Relaxed crystal structures

Mn2TaWN4 (Pmmn), relaxed in r2SCAN:
{"group": "Pmmn", "origin": 2, "cell": {"a": 2.964, "b": 10.642, "c": 5.168}, "sites": [["Mn", "4e", 0.25, 0.0007, 0.2496], ["Ta", "2a", 0.25, 0.25, 0.5694], ["W", "2b", 0.25, 0.75, 0.9298], ["N", "4e", 0.25, 0.629, 0.6006], ["N", "4e", 0.25, 0.1294, 0.907]]}

Mn4AlSi3N8 (P1), relaxed in r2SCAN:
{"group": "P1", "cell": {"a": 5.325, "b": 6.495, "c": 4.972, "alpha": 90.03, "beta": 89.94, "gamma": 90.19}, "sites": [["Mn", "1a", 0.078, 0.624, 0.992], ["Mn", "1a", 0.9197, 0.3752, 0.489], ["Mn", "1a", 0.5747, 0.8766, 0.9901], ["Mn", "1a", 0.4227, 0.1248, 0.4886], ["Al", "1a", 0.0714, 0.1249, -0.0006], ["Si", "1a", 0.9276, 0.8734, 0.5075], ["Si", "1a", 0.5729, 0.378, -0.0071], ["Si", "1a", 0.4274, 0.6262, 0.4977], ["N", "1a", 0.0521, 0.0956, 0.3737], ["N", "1a", 0.9356, 0.8883, 0.8524], ["N", "1a", 0.5495, 0.4089, 0.3431], ["N", "1a", 0.4417, 0.5944, 0.8439], ["N", "1a", 0.1098, 0.6583, 0.4062], ["N", "1a", 0.8863, 0.3581, 0.9015], ["N", "1a", 0.6095, 0.8421, 0.4074], ["N", "1a", 0.4097, 0.1568, 0.9017]]}

Mn4AlSi3N8 (P-4), relaxed in r2SCAN:
{"group": "P-4", "cell": {"a": 4.544, "c": 8.24}, "sites": [["Mn", "1b", 0, 0, 0.5], ["Mn", "1c", 0.5, 0.5, 0], ["Mn", "2g", 0, 0.5, 0.7517], ["Al", "1a", 0, 0, 0], ["Si", "1d", 0.5, 0.5, 0.5], ["Si", "2g", 0, 0.5, 0.2539], ["N", "4h", 0.2018, 0.2585, 0.1369], ["N", "4h", 0.6928, 0.749, 0.6223]]}

Mn8AlSi7N16 (I-4), relaxed in r2SCAN:
{"group": "I-4", "cell": {"a": 6.422, "c": 16.439}, "sites": [["Mn", "4e", 0, 0, 0.2468], ["Mn", "4f", 0, 0.5, 0.0003], ["Mn", "8g", 0.2507, 0.2515, 0.375], ["Al", "2a", 0, 0, 0], ["Si", "2b", 0, 0, 0.5], ["Si", "2c", 0, 0.5, 0.25], ["Si", "2d", 0, 0.5, 0.75], ["Si", "8g", 0.2556, 0.2496, 0.1258], ["N", "8g", 0.2322, 0.0297, 0.067], ["N", "8g", 0.2169, 0.0312, 0.5632], ["N", "8g", 0.2168, 0.5343, 0.3128], ["N", "8g", 0.2227, 0.5272, 0.8104]]}

Mn8TaSi7N16 (I-4), relaxed in r2SCAN:
{"group": "I-4", "cell": {"a": 6.417, "c": 16.803}, "sites": [["Mn", "4e", 0, 0, 0.2453], ["Mn", "4f", 0, 0.5, 0.0025], ["Mn", "8g", 0.2473, 0.2563, 0.3744], ["Ta", "2a", 0, 0, 0], ["Si", "2b", 0, 0, 0.5], ["Si", "2c", 0, 0.5, 0.25], ["Si", "2d", 0, 0.5, 0.75], ["Si", "8g", 0.2626, 0.2567, 0.129], ["N", "8g", 0.2425, 0.0313, 0.0718], ["N", "8g", 0.2155, 0.0332, 0.5628], ["N", "8g", 0.2148, 0.5393, 0.3122], ["N", "8g", 0.2242, 0.5217, 0.8093]]}

Mn10AlSi9N20 (I-4), relaxed in r2SCAN:
{"group": "I-4", "cell": {"a": 10.15, "c": 8.222}, "sites": [["Mn", "2b", 0, 0, 0.5], ["Mn", "2c", 0, 0.5, 0.25], ["Mn", "8g", 0.4025, 0.7997, 0.498], ["Mn", "8g", 0.0992, 0.1997, 0.7493], ["Al", "2a", 0, 0, 0], ["Si", "2d", 0, 0.5, 0.75], ["Si", "8g", 0.399, 0.8005, -0.0012], ["Si", "8g", 0.1028, 0.2003, 0.2531], ["N", "8g", 0.133, 0.0642, 0.1344], ["N", "8g", 0.5232, 0.863, 0.1246], ["N", "8g", 0.2719, 0.7389, 0.1203], ["N", "8g", 0.4634, 0.6757, 0.8758], ["N", "8g", 0.3376, 0.9243, 0.8722]]}

Mn10Si9BN20 (I-4), relaxed in r2SCAN:
{"group": "I-4", "cell": {"a": 10.096, "c": 8.078}, "sites": [["Mn", "2b", 0, 0, 0.5], ["Mn", "2c", 0, 0.5, 0.25], ["Mn", "8g", 0.3991, 0.7953, 0.4987], ["Mn", "8g", 0.0972, 0.1973, 0.7582], ["B", "2a", 0, 0, 0], ["Si", "2d", 0, 0.5, 0.75], ["Si", "8g", 0.401, 0.7992, 0.0009], ["Si", "8g", 0.0976, 0.1959, 0.2436], ["N", "8g", 0.1164, 0.0589, 0.1147], ["N", "8g", 0.5273, 0.8617, 0.1253], ["N", "8g", 0.2776, 0.7358, 0.1291], ["N", "8g", 0.4611, 0.6744, 0.8731], ["N", "8g", 0.3376, 0.9257, 0.8773]]}

Mn10AlSi9N20 (P1), relaxed in r2SCAN:
{"group": "P1", "cell": {"a": 10.007, "b": 10.062, "c": 8.24, "alpha": 52.49, "beta": 52.33, "gamma": 89.7}, "sites": [["Mn", "1a", 0.5, 0.5, 0], ["Mn", "1a", 0.743, 0.2416, 0.522], ["Mn", "1a", 0.8924, 0.2881, 1.0187], ["Mn", "1a", 0.0926, 0.7051, 1.0054], ["Mn", "1a", 0.2796, 0.0772, 0.0392], ["Mn", "1a", 0.7077, 0.9071, 0.0063], ["Mn", "1a", -0.0173, -0.0025, 0.0147], ["Mn", "1a", 0.1465, 0.0461, 0.5065], ["Mn", "1a", 0.9352, 0.6379, 0.5228], ["Mn", "1a", 0.5456, 0.8463, 0.51], ["Al", "1a", 0.3504, 0.4516, 0.5026], ["Si", "1a", 0.2431, 0.7384, 0.5188], ["Si", "1a", 0.3944, 0.7967, 1.012], ["Si", "1a", 0.5937, 0.1906, 1.0178], ["Si", "1a", 0.7948, 0.5948, 0.0166], ["Si", "1a", 0.1893, 0.3911, 0.0173], ["Si", "1a", 0.8423, 0.9402, 0.5248], ["Si", "1a", 0.6287, 0.5289, 0.5313], ["Si", "1a", 0.4442, 0.1475, 0.5145], ["Si", "1a", 0.0569, 0.3596, 0.4938], ["N", "1a", 0.9888, 0.9159, 0.2984], ["N", "1a", 0.7055, 0.7768, 0.3127], ["N", "1a", 0.1929, 0.0024, 0.738], ["N", "1a", 0.0973, 0.2934, 0.7021], ["N", "1a", 0.3955, 0.7192, 0.2726], ["N", "1a", 0.3476, -0.0005, 0.2649], ["N", "1a", 0.9784, 0.5883, 0.7729], ["N", "1a", 0.2565, 0.6425, 0.7664], ["N", "1a", 0.1479, 0.6182, 0.2473], ["N", "1a", 0.5957, 0.1357, 0.2626], ["N", "1a", 0.8506, 0.8405, 0.7806], ["N", "1a", 0.3674, 0.3855, 0.7613], ["N", "1a", 0.5807, 0.7943, 0.7667], ["N", "1a", 0.6434, 0.4319, 0.7772], ["N", "1a", 0.5357, 0.4108, 0.2775], ["N", "1a", 0.1986, 0.3363, 0.254], ["N", "1a", 0.4573, 0.0455, 0.765], ["N", "1a", 0.7917, 0.2018, 0.758], ["N", "1a", 0.7904, 0.5267, 0.2716], ["N", "1a", 0.9398, 0.2029, 0.272]]}

Mn10AlSi9N20 (P1), relaxed in r2SCAN:
{"group": "P1", "cell": {"a": 10.157, "b": 10.15, "c": 8.217, "alpha": 89.99, "beta": 90.04, "gamma": 90.06}, "sites": [["Mn", "1a", 0, 0, 0.5], ["Mn", "1a", 0.0006, 0.4975, 0.2476], ["Mn", "1a", 0.4042, 0.7991, 0.4955], ["Mn", "1a", 0.5997, 0.1992, 0.4982], ["Mn", "1a", 0.8004, 0.5977, 0.5016], ["Mn", "1a", 0.2009, 0.3999, 0.5032], ["Mn", "1a", 0.0999, 0.1984, 0.7495], ["Mn", "1a", 0.9009, 0.7995, 0.7467], ["Mn", "1a", 0.2019, 0.9009, 0.2521], ["Mn", "1a", 0.8009, 0.0985, 0.2501], ["Mn", "1a", 0.5011, 0.4991, -0.0001], ["Mn", "1a", 0.5018, -0.0024, 0.7531], ["Mn", "1a", 0.9021, 0.2998, -0.0015], ["Mn", "1a", 0.1003, 0.6986, -0.0003], ["Mn", "1a", 0.2997, 0.0989, -0.0005], ["Mn", "1a", 0.7008, 0.8998, -0.0012], ["Mn", "1a", 0.6015, 0.6992, 0.2501], ["Mn", "1a", 0.4, 0.2997, 0.2487], ["Mn", "1a", 0.7002, 0.4011, 0.7522], ["Mn", "1a", 0.3022, 0.6003, 0.7453], ["Al", "1a", 0.0018, -0.0043, -0.0005], ["Al", "1a", 0.1026, 0.2006, 0.2542], ["Si", "1a", 0.0014, 0.5006, 0.7475], ["Si", "1a", 0.4003, 0.7993, 0.0001], ["Si", "1a", 0.6015, 0.1995, -0.0003], ["Si", "1a", 0.8011, 0.6001, -0.0006], ["Si", "1a", 0.1996, 0.4012, -0.0041], ["Si", "1a", 0.8973, 0.7992, 0.2502], ["Si", "1a", 0.2011, 0.8958, 0.746], ["Si", "1a", 0.8005, 0.1027, 0.7495], ["Si", "1a", 0.5014, 0.4982, 0.4991], ["Si", "1a", 0.5012, -0.0002, 0.2473], ["Si", "1a", 0.8972, 0.2985, 0.5012], ["Si", "1a", 0.102, 0.6986, 0.4959], ["Si", "1a", 0.3028, 0.1019, 0.502], ["Si", "1a", 0.7003, 0.8991, 0.5009], ["Si", "1a", 0.6002, 0.6992, 0.7506], ["Si", "1a", 0.4018, 0.2981, 0.7503], ["Si", "1a", 0.7013, 0.3995, 0.2492], ["Si", "1a", 0.301, 0.5977, 0.2494], ["N", "1a", 0.1389, 0.0501, 0.1355], ["N", "1a", 0.8664, 0.9348, 0.1324], ["N", "1a", 0.0649, 0.8633, 0.8633], ["N", "1a", 0.9372, 0.1316, 0.8687], ["N", "1a", 0.525, 0.8617, 0.1244], ["N", "1a", 0.2765, 0.7386, 0.1304], ["N", "1a", 0.4628, 0.6745, 0.8756], ["N", "1a", 0.3378, 0.9219, 0.8733], ["N", "1a", 0.7261, 0.2625, 0.1241], ["N", "1a", 0.477, 0.1368, 0.1235], ["N", "1a", 0.6635, 0.0752, 0.8748], ["N", "1a", 0.5382, 0.3243, 0.8758], ["N", "1a", 0.9245, 0.6621, 0.1257], ["N", "1a", 0.6766, 0.5368, 0.124], ["N", "1a", 0.8645, 0.4769, 0.8737], ["N", "1a", 0.7379, 0.7239, 0.8738], ["N", "1a", 0.3251, 0.463, 0.1216], ["N", "1a", 0.0734, 0.3429, 0.115], ["N", "1a", 0.2635, 0.275, 0.8729], ["N", "1a", 0.1405, 0.5266, 0.8686], ["N", "1a", 0.6244, 0.5622, 0.6252], ["N", "1a", 0.3778, 0.4356, 0.625], ["N", "1a", 0.564, 0.3749, 0.3735], ["N", "1a", 0.4386, 0.6222, 0.3737], ["N", "1a", 0.0238, 0.3622, 0.6245], ["N", "1a", 0.7705, 0.24, 0.6261], ["N", "1a", 0.9548, 0.1714, 0.3832], ["N", "1a", 0.8376, 0.4243, 0.3749], ["N", "1a", 0.2293, 0.7615, 0.6159], ["N", "1a", 0.977, 0.6372, 0.6207], ["N", "1a", 0.1637, 0.573, 0.3732], ["N", "1a", 0.0398, 0.8242, 0.3688], ["N", "1a", 0.4287, 0.1588, 0.6295], ["N", "1a", 0.1778, 0.0354, 0.6235], ["N", "1a", 0.3612, 0.9763, 0.3691], ["N", "1a", 0.2474, 0.2315, 0.3875], ["N", "1a", 0.824, 0.9636, 0.6251], ["N", "1a", 0.5756, 0.8364, 0.6257], ["N", "1a", 0.7632, 0.7721, 0.3802], ["N", "1a", 0.6362, 0.0226, 0.3751]]}
